Relaxed surfaces of TaBaSrRb3O6 (C2)

Miller indices refer to the conventional cell with roughly a = 6.3 Å, b = 10.9 Å, c = 6.9 Å, beta = 107.7°. A slab's termination, or an adsorbate's site, needn't be the most stable one. Unless it was free, the lattice is the bulk crystal's, which may come from another functional.

A (10-1) slab (4 Ba, 24 O, 12 Rb, 4 Sr and 4 Ta atoms), relaxed in r2SCAN:
48
Lattice="7.6464 0 0 0 10.8809 0 0 0 24.9658" pbc="T T F"
Rb 2.044 5.448 7.991
O 4.233 10.805 8.345
Rb 2.077 1.695 8.385
Ba 5.909 1.799 8.393
O 4.538 4.094 8.419
Rb 2.108 9.059 8.367
O 7.189 6.854 8.575
Sr 5.851 9.029 8.635
O 4.471 6.891 8.695
O 7.296 4.1 8.79
Ta 5.815 5.463 8.936
O 0.039 10.787 9.059
O 5.81 5.399 10.818
O 6.304 1.51 10.981
O 6.257 9.427 11.027
Ta 0.029 0.005 11.069
Rb 3.862 0.03 11.134
O 1.416 1.513 11.13
Sr 0.041 3.606 11.176
Rb 3.676 3.603 11.171
Ba 0.132 7.28 11.172
O 1.484 9.46 11.213
Rb 3.753 7.311 11.295
O 1.754 5.397 11.867
O 7.616 10.837 13.099
Rb 5.617 1.87 13.671
Ba 1.592 1.84 13.794
O 0.239 4.02 13.752
Rb 5.507 5.47 13.832
O 0.307 6.954 13.836
Sr 1.682 9.047 13.789
Rb 5.694 9.043 13.794
O 3.112 3.987 13.939
Ta 1.694 5.446 13.897
O 3.066 6.951 13.985
O 3.56 10.84 14.148
O 1.684 5.347 15.907
Ta 3.555 0.022 16.03
O 2.074 9.541 16.176
O 4.898 1.45 16.271
Sr 3.519 3.588 16.331
O 2.18 1.413 16.391
O 4.832 9.535 16.547
Rb 7.262 3.619 16.599
O 5.137 5.365 16.621
Rb 7.293 7.136 16.581
Ba 3.46 7.24 16.573
Rb 7.326 0.008 16.975

A (131) slab (4 Ba, 24 O, 12 Rb, 4 Sr and 4 Ta atoms), relaxed in r2SCAN with the first 24 atoms held:
48
Lattice="8.4608 0 0 3.7908 9.8308 0 0 0 24.9761" pbc="T T F"
O 6.221 3.03 10.578
O 4.218 6.384 11.15
O 11.492 9.041 11.054
Ba 5.438 0.58 11.176
Rb 8.885 2.22 11.183
Sr 3.884 3.856 11.174
O 10.169 5.192 11.198
Rb 7.356 5.487 11.151
Ta 10.787 7.133 11.175
Rb 5.769 8.775 11.186
O 8.87 7.797 11.298
O 3.042 1.524 11.77
O 10.793 7.207 13.206
O 3.812 3.386 13.682
O 4.999 0.729 13.778
Ta 3.107 1.478 13.803
Rb 6.55 3.121 13.814
Ba 10.01 4.756 13.804
Rb 4.996 6.397 13.811
Sr 8.456 8.032 13.802
O 6.28 9.368 13.826
Rb 11.928 9.663 13.779
O 1.19 2.142 13.926
O 7.614 5.7 14.398
Rb 2.882 1.366 7.822
O 6.845 4.772 8.317
Rb 9.618 4.595 8.373
Ba 4.662 6.297 8.441
Rb 8.187 7.984 8.377
O 5.414 8.696 8.358
O 5.615 1.085 8.456
O 8.073 2.25 8.533
O 4.339 3.598 8.627
Sr 11.657 9.575 8.64
Ta 6.242 2.965 8.723
O 10.744 7.194 9.148
O 3.088 1.55 15.828
Ta 7.667 5.628 16.259
O 8.378 7.517 16.317
Sr 9.184 2.356 16.361
O 7.073 3.738 16.374
Rb 5.735 0.73 16.542
Ba 6.053 8.946 16.509
O 8.43 0.078 16.623
O 9.507 4.948 16.565
Rb 4.303 3.996 16.663
O 5.922 6.279 16.774
Rb 10.941 7.293 17.181

A (001) slab (4 Ba, 24 O, 12 Rb, 4 Sr and 4 Ta atoms), relaxed in r2SCAN:
48
Lattice="6.2842 0 0 0 10.8809 0 0 0 28.6875" pbc="T T F"
Rb 0.035 0.062 8.064
Rb 0.979 5.642 8.24
Rb 4.233 3.472 8.33
O 2.346 4.062 9.928
O 4.879 5.503 9.945
O 2.225 6.9 9.986
O 1.599 0.263 10.092
O 5.321 1.517 10.062
O 5.587 9.507 10.068
Ba 3.134 9.172 10.736
Ta 3.175 5.537 11.129
Sr 6.275 7.375 11.101
Sr 3.112 1.852 11.164
Ba 0.054 3.666 11.223
Ta 6.271 0.073 11.309
O 3.92 4.031 12.246
O 4.062 6.972 12.192
O 4.555 0.104 12.346
O 1.513 5.582 12.28
O 0.826 9.482 12.346
O 0.849 1.502 12.44
Rb 2.131 7.362 14.221
Rb 2.171 0.043 14.335
Rb 5.199 9.144 14.326
Rb 2.137 3.704 14.362
Rb 5.165 5.484 14.352
Rb 5.205 1.922 14.466
O 0.203 6.942 16.247
O 0.226 4.042 16.342
O 2.781 5.545 16.342
O 5.822 0.141 16.407
O 3.416 9.471 16.442
O 3.274 1.532 16.496
Ta 1.065 5.514 17.378
Sr 4.224 7.292 17.523
Ba 0.998 9.107 17.464
Ta 4.161 0.097 17.558
Sr 1.061 1.934 17.586
Ba 4.202 3.731 17.952
O 1.749 4.067 18.62
O 5.736 5.704 18.596
O 2.015 6.958 18.626
O 2.457 0.063 18.742
O 5.111 1.46 18.701
O 4.99 9.502 18.76
Rb 0.073 0.202 20.447
Rb 3.102 8.912 20.358
Rb 1.017 5.503 20.623

A (20-1) slab (8 Ba, 48 O, 24 Rb, 8 Sr and 8 Ta atoms), relaxed in r2SCAN:
96
Lattice="10.8809 0 0 0 12.9593 0 0 0 28.3018" pbc="T T F"
Rb 5.699 1.588 6.934
Rb 4.837 9.694 7.734
Rb 10.635 3.393 7.805
O 4.316 12.907 8.318
O 9.7 6.615 8.521
O 10.817 0.955 8.68
O 5.371 7.382 8.686
O 6.848 0.778 9.049
O 1.485 7.264 9.249
Ba 7.27 5.987 9.37
Ba 1.783 12.5 9.373
Sr 3.593 6.125 9.555
Sr 9.049 12.679 9.57
Ta 0.066 6.105 9.813
Ta 5.493 12.487 9.774
O 1.403 4.646 9.857
O 6.874 11.154 9.902
O 9.537 4.695 10.437
Rb 9.151 9.11 10.407
O 4.101 11.172 10.392
O 5.381 4.63 10.694
O 10.823 11.201 10.692
Rb 3.6 2.648 10.785
Rb 1.887 9.169 10.949
Rb 7.326 2.648 10.95
Rb 5.529 8.882 11.047
Rb 0.067 2.474 11.107
O 5.31 0.477 11.422
O 10.716 6.996 11.507
O 1.523 0.221 11.943
O 9.409 0.272 11.936
O 3.986 6.713 11.925
O 6.936 6.655 11.926
Ta 5.436 5.44 12.538
Ta 0 11.966 12.551
Ba 1.821 5.447 12.674
Sr 9.024 5.482 12.655
Ba 7.281 11.873 12.67
Sr 3.595 11.955 12.658
O 3.978 4.142 13.188
O 6.906 4.187 13.21
O 1.472 10.718 13.213
O 9.448 10.664 13.203
O 10.825 4.117 13.921
O 5.38 10.559 13.905
Rb 3.636 8.425 14.143
Rb 7.253 8.423 14.11
Rb 10.855 8.451 14.097
Rb 1.813 1.987 14.191
Rb 5.415 1.959 14.205
Rb 9.076 1.985 14.159
O 5.385 6.292 14.381
O 10.82 12.81 14.397
O 1.465 6.222 15.092
O 9.419 6.268 15.114
O 4.008 12.705 15.098
O 6.913 12.651 15.089
Sr 3.584 4.927 15.647
Ba 7.261 4.962 15.628
Sr 9.035 11.414 15.644
Ba 1.84 11.496 15.631
Ta 10.877 4.969 15.764
Ta 5.44 11.403 15.75
O 9.426 3.697 16.377
O 1.496 3.755 16.376
O 3.969 10.137 16.366
O 6.964 10.189 16.359
O 5.275 3.413 16.795
O 10.751 9.933 16.88
Rb 5.507 7.935 17.195
Rb 0.088 1.527 17.255
Rb 7.327 1.24 17.353
Rb 1.886 7.762 17.351
Rb 9.04 7.761 17.517
O 10.821 5.78 17.608
O 5.383 12.168 17.609
Rb 3.711 1.299 17.895
O 4.097 5.714 17.865
O 9.541 12.197 17.91
O 6.843 5.764 18.445
O 1.434 12.215 18.4
Ta 5.506 4.304 18.488
Ta 0.052 10.882 18.527
Sr 9.033 4.285 18.746
Sr 3.609 10.69 18.732
Ba 1.829 4.423 18.932
Ba 7.223 10.869 18.929
O 6.925 3.146 19.053
O 1.408 9.632 19.253
O 10.811 3.028 19.616
O 5.376 9.455 19.622
O 4.259 3.794 19.781
O 9.757 10.462 19.984
Rb 5.194 7.016 20.497
Rb 10.277 0.716 20.568
Rb 0.259 8.821 21.367

A (10-1) slab (6 Ba, 36 O, 18 Rb, 6 Sr and 6 Ta atoms), relaxed in r2SCAN with the first 24 atoms held:
72
Lattice="7.6464 0 0 0 10.8809 0 0 0 30.2205" pbc="T T F"
O 7.605 10.814 13.205
O 0.271 4.021 13.674
Ba 1.723 1.816 13.797
Rb 5.546 1.782 13.797
Ta 1.723 5.441 13.797
Rb 5.546 5.452 13.797
O 0.337 6.928 13.768
O 3.11 6.928 13.825
Sr 1.723 9.067 13.797
Rb 5.546 9.083 13.797
O 3.175 4.021 13.919
O 3.488 10.814 14.388
O 1.682 5.374 15.832
O 1.995 9.462 16.301
Ta 3.447 0.001 16.424
Rb 7.27 0.011 16.424
O 2.06 1.487 16.395
Sr 3.447 3.626 16.424
Rb 7.27 3.642 16.424
Rb 7.27 7.222 16.424
Ba 3.447 7.257 16.424
O 4.833 1.487 16.452
O 4.898 9.462 16.547
O 5.211 5.374 17.016
Rb 2.049 5.425 8.015
Rb 2.047 1.681 8.426
Ba 5.892 1.78 8.434
O 4.535 4.072 8.445
Rb 2.08 9.058 8.383
O 4.213 10.784 8.395
O 7.199 6.84 8.581
O 4.486 6.869 8.649
Sr 5.843 9.018 8.661
O 7.288 4.074 8.778
Ta 5.824 5.445 8.931
O 0.011 10.778 9.121
O 5.81 5.4 10.815
O 6.272 1.493 11.059
O 6.234 9.418 11.07
Ta 0.001 10.877 11.137
Rb 3.842 0.018 11.167
O 1.392 1.488 11.155
Sr 0.036 3.578 11.19
Rb 3.704 3.571 11.159
Ba 0.129 7.283 11.166
Rb 3.736 7.316 11.217
O 1.465 9.467 11.266
O 1.768 5.365 11.781
O 3.402 10.806 18.44
Rb 1.434 1.876 19.004
O 3.705 4.027 18.955
Sr 5.133 9.019 19.031
Ba 5.041 1.843 19.054
Ta 5.169 5.437 19.084
Rb 1.328 5.458 19.053
O 3.778 6.929 19.066
Rb 1.465 9.012 19.062
O 6.582 3.978 19.151
O 6.545 6.933 19.162
O 7.006 10.84 19.405
O 5.159 5.338 21.1
Ta 6.993 0.005 21.289
O 5.528 9.515 21.442
O 0.684 1.429 21.571
O 5.617 1.4 21.64
Sr 6.973 3.577 21.559
Rb 3.09 3.618 21.838
O 0.957 5.344 21.826
Rb 3.123 7.121 21.795
Ba 6.925 7.221 21.786
O 0.635 9.512 21.775
Rb 3.121 10.865 22.206
